Relaxed crystal structures

Ga5Sb4P (I-4), relaxed in r2SCAN:
{"group": "I-4", "cell": {"a": 9.464, "c": 5.995}, "sites": [["P", "2a", 0, 0, 0], ["Sb", "8g", 0.2055, 0.3991, 0.0001], ["Ga", "8g", 0.0924, 0.1865, 0.2266], ["Ga", "2d", 0, 0.5, 0.75]]}

Ga13Sb8P5 (I-4), relaxed in r2SCAN:
{"group": "I-4", "cell": {"a": 14.94, "c": 5.864}, "sites": [["P", "2a", 0, 0, 0], ["P", "8g", 0.1564, 0.2241, -0.0017], ["Sb", "8g", 0.1915, 0.0389, 0.4997], ["Sb", "8g", 0.3804, 0.0812, 0.0002], ["Ga", "8g", 0.0753, 0.1119, 0.2195], ["Ga", "8g", 0.2681, 0.1687, 0.738], ["Ga", "8g", 0.452, 0.1992, 0.2764], ["Ga", "2c", 0, 0.5, 0.25]]}

K4ZnGa12P10 (I-43m), relaxed in r2SCAN:
{"group": "I-43m", "cell": {"a": 10.358}, "sites": [["K", "8c", 0.1821, 0.1821, 0.1821], ["Zn", "2a", 0, 0, 0], ["Ga", "24g", 0.4157, 0.4157, 0.1387], ["P", "12d", 0.25, 0.5, 0], ["P", "8c", 0.3599, 0.3599, 0.3599]]}

K4CdGa12Sb6P4 (I-43m), relaxed in r2SCAN:
{"group": "I-43m", "cell": {"a": 11.001}, "sites": [["K", "8c", 0.1874, 0.1874, 0.1874], ["Cd", "2a", 0, 0, 0], ["Ga", "24g", 0.4206, 0.4206, 0.1575], ["Sb", "12d", 0.25, 0.5, 0], ["P", "8c", 0.3598, 0.3598, 0.3598]]}

Cs4CdGa12Sb6P4 (I-43m), relaxed in r2SCAN:
{"group": "I-43m", "cell": {"a": 11.144}, "sites": [["Cs", "8c", 0.1857, 0.1857, 0.1857], ["Cd", "2a", 0, 0, 0], ["Ga", "24g", 0.4207, 0.4207, 0.1565], ["Sb", "12d", 0.25, 0.5, 0], ["P", "8c", 0.3609, 0.3609, 0.3609]]}

Cs4HgGa12Sb6P4 (I-43m), relaxed in r2SCAN:
{"group": "I-43m", "cell": {"a": 11.143}, "sites": [["Cs", "8c", 0.1853, 0.1853, 0.1853], ["Hg", "2a", 0, 0, 0], ["Ga", "24g", 0.4207, 0.4207, 0.1565], ["Sb", "12d", 0.25, 0.5, 0], ["P", "8c", 0.3605, 0.3605, 0.3605]]}

Cs4HgGa12Sb6P4 (I-43m), relaxed in HSE06:
{"group": "I-43m", "cell": {"a": 11.139}, "sites": [["Cs", "8c", 0.1864, 0.1864, 0.1864], ["Hg", "2a", 0, 0, 0], ["Ga", "24g", 0.4205, 0.4205, 0.1563], ["Sb", "12d", 0.25, 0.5, 0], ["P", "8c", 0.361, 0.361, 0.361]]}

Cs4CdGa12Bi6P4 (I-43m), relaxed in r2SCAN:
{"group": "I-43m", "cell": {"a": 11.323}, "sites": [["Cs", "8c", 0.1878, 0.1878, 0.1878], ["Cd", "2a", 0, 0, 0], ["Ga", "24g", 0.4221, 0.4221, 0.163], ["Bi", "12d", 0.25, 0.5, 0], ["P", "8c", 0.3629, 0.3629, 0.3629]]}

Rb4HgGa12Sb6P4 (I-43m), relaxed in r2SCAN:
{"group": "I-43m", "cell": {"a": 11.054}, "sites": [["Rb", "8c", 0.1852, 0.1852, 0.1852], ["Hg", "2a", 0, 0, 0], ["Ga", "24g", 0.4205, 0.4205, 0.157], ["Sb", "12d", 0.25, 0.5, 0], ["P", "8c", 0.3597, 0.3597, 0.3597]]}

Cs4HgGa12Sb6P4 (I-42m), relaxed in r2SCAN:
{"group": "I-42m", "cell": {"a": 11.143, "c": 11.427}, "sites": [["Cs", "8i", 0.1792, 0.1792, 0.1827], ["Hg", "2a", 0, 0, 0], ["Ga", "8i", 0.4178, 0.4178, 0.1219], ["Ga", "16j", 0.1294, 0.4117, 0.427], ["Sb", "8i", 0.3549, 0.3549, 0.3556], ["Sb", "4d", 0, 0.5, 0.25], ["P", "8g", 0.248, 0, 0.5]]}

Cs4HgGa12Sb6P4 (R-3), relaxed in r2SCAN:
{"group": "R-3", "cell": {"a": 15.891, "c": 19.583}, "sites": [["Cs", "3a", 0, 0, 0], ["Cs", "3b", 0, 0, 0.5], ["Cs", "18f", -0.0077, 0.2394, 0.2451], ["P", "6c", 0, 0, 0.1726], ["P", "18f", 0.1179, 0.2386, 0.0591], ["Hg", "6c", 0, 0, 0.3013], ["Ga", "18f", -0.131, -0.2667, 0.434], ["Ga", "18f", -0.138, 0.0192, 0.136], ["Ga", "18f", -0.0614, 0.1763, 0.0595], ["Ga", "18f", -0.2405, 0.0187, 0.2395], ["Sb", "18f", -0.1531, -0.1725, 0.6454], ["Sb", "18f", -0.0592, -0.2516, 0.5602]]}

Cs4HgGa12Sb6P4 (R3), relaxed in r2SCAN:
{"group": "R3", "cell": {"a": 15.949, "c": 19.524}, "sites": [["Cs", "3a", 0, 0, 0], ["Cs", "3a", 0, 0, 0.512], ["Cs", "9b", 0.0004, 0.2496, 0.2561], ["Cs", "9b", 0.0062, -0.2305, -0.247], ["Hg", "3a", 0, 0, 0.1858], ["Hg", "3a", 0, 0, 0.3218], ["P", "3a", 0, 0, 0.8113], ["P", "3a", 0, 0, 0.6972], ["Ga", "9b", 0.1114, 0.2391, 0.0674], ["Ga", "9b", -0.1318, -0.2568, -0.0564], ["Sb", "9b", -0.1504, 0.0301, 0.1448], ["Sb", "9b", 0.0634, -0.1782, -0.0604], ["Ga", "9b", -0.063, 0.1924, 0.0612], ["Ga", "9b", 0.1516, -0.0039, -0.1437], ["Ga", "9b", -0.2676, -0.0088, 0.2544], ["P", "9b", -0.0868, 0.3346, 0.088], ["Sb", "9b", -0.13, -0.2518, 0.4519], ["P", "9b", 0.1214, 0.243, 0.5727], ["Sb", "9b", 0.1476, 0.1791, 0.3683], ["Ga", "9b", -0.0544, -0.2342, 0.5787], ["Ga", "9b", 0.0723, 0.259, 0.4557], ["Ga", "9b", -0.1416, -0.1616, 0.6509]]}

Cs4CdGa12Sb6P4 (R-3), relaxed in r2SCAN:
{"group": "R-3", "cell": {"a": 15.895, "c": 19.591}, "sites": [["Cs", "3a", 0, 0, 0], ["Cs", "3b", 0, 0, 0.5], ["Cs", "18f", -0.0081, 0.241, 0.2452], ["P", "6c", 0, 0, 0.1727], ["P", "18f", 0.1182, 0.2384, 0.059], ["Cd", "6c", 0, 0, 0.3015], ["Ga", "18f", -0.1309, -0.2668, 0.434], ["Ga", "18f", -0.1374, 0.0194, 0.1361], ["Ga", "18f", -0.061, 0.1765, 0.0595], ["Ga", "18f", -0.2402, 0.0188, 0.2396], ["Sb", "18f", -0.1528, -0.1725, 0.6452], ["Sb", "18f", -0.059, -0.2516, 0.5602]]}

Cs4CdGa12Sb6P4 (Cm), relaxed in r2SCAN:
{"group": "Cm", "cell": {"a": 11.225, "b": 15.753, "c": 9.649, "beta": 125.55}, "sites": [["Ga", "2a", 0, 0, 0], ["P", "2a", -0.256, 0, -0.2701], ["P", "2a", 0.0037, 0, 0.2708], ["P", "4b", 0.1306, 0.1324, 0.0023], ["Cs", "2a", 0.3768, 0, 0.3786], ["Cs", "2a", 0.0012, 0, -0.3767], ["Cs", "4b", -0.193, 0.1883, 0.0005], ["Cd", "2a", -0.426, 0, -0.1683], ["Ga", "2a", -0.2645, 0, 0.1564], ["Ga", "4b", 0.3408, 0.0787, 0.0002], ["Ga", "4b", -0.2893, 0.1315, -0.4231], ["Ga", "4b", -0.0579, 0.2102, -0.2646], ["Ga", "4b", 0.2074, 0.2108, 0.2671], ["Ga", "4b", 0.1297, 0.1338, 0.4242], ["Sb", "4b", 0.3675, 0.1289, 0.7509], ["Sb", "4b", 0.6241, 0.1245, 0.2511], ["Sb", "4b", 0.497, 0.2482, 0.5011]]}
